Relaxed structures: P21/c As2S3(010) on F-43m InP(110)

1 cell of As2S3(010) on 2 of InP(110), with [100] along [1-10]; the film is strained by +2.6% and −2.3% in the plane and −0.2% along its normal. The learned potential PET-MAD placed the film on the substrate, for up to three pairs of terminations. DFT then relaxed up to 6 Å on each side of the interface, with the rest of the substrate held and the rest of the film rigid, and the same atoms of each slab alone.

The strained slab of P21/c As2S3(010) alone (16 As and 24 S atoms), relaxed in r2SCAN+rVV10:
40
Lattice="4.162 0 0 0 11.772 0 0 0 30.24" pbc="T T F"
S 3.889 7.598 6.529
S 3.866 1.068 6.623
As 2.43 5.991 7.241
As 2.414 2.684 7.342
S 1.593 10.23 7.483
S 3.683 4.343 8.313
As 0.335 0.061 8.545
As 0.33 8.57 8.492
S 1.81 6.975 9.174
S 1.786 1.698 9.291
S 1.973 9.959 11.309
S 1.956 4.64 11.477
As 3.438 11.569 12.063
As 3.444 3.065 12.179
S 0.1 7.279 12.286
S 2.18 1.393 13.161
As 1.371 8.948 13.272
As 1.348 5.681 13.389
S 4.046 10.525 13.974
S 4.051 4.066 14.146
S 3.993 7.576 16.11
S 3.987 1.112 16.273
As 2.515 5.972 16.854
As 2.5 2.689 16.97
S 1.707 10.261 17.096
S 3.768 4.366 17.94
As 0.438 8.582 18.072
As 0.431 0.083 18.185
S 1.913 6.998 18.773
S 1.895 1.693 18.938
S 2.082 9.955 20.969
S 2.068 4.678 21.076
As 3.555 11.583 21.709
As 3.563 3.081 21.757
S 0.2 7.31 21.979
S 2.29 1.418 22.751
As 1.488 8.968 22.926
As 1.472 5.658 23.014
S 0.012 10.575 23.636
S 4.153 4.057 23.716
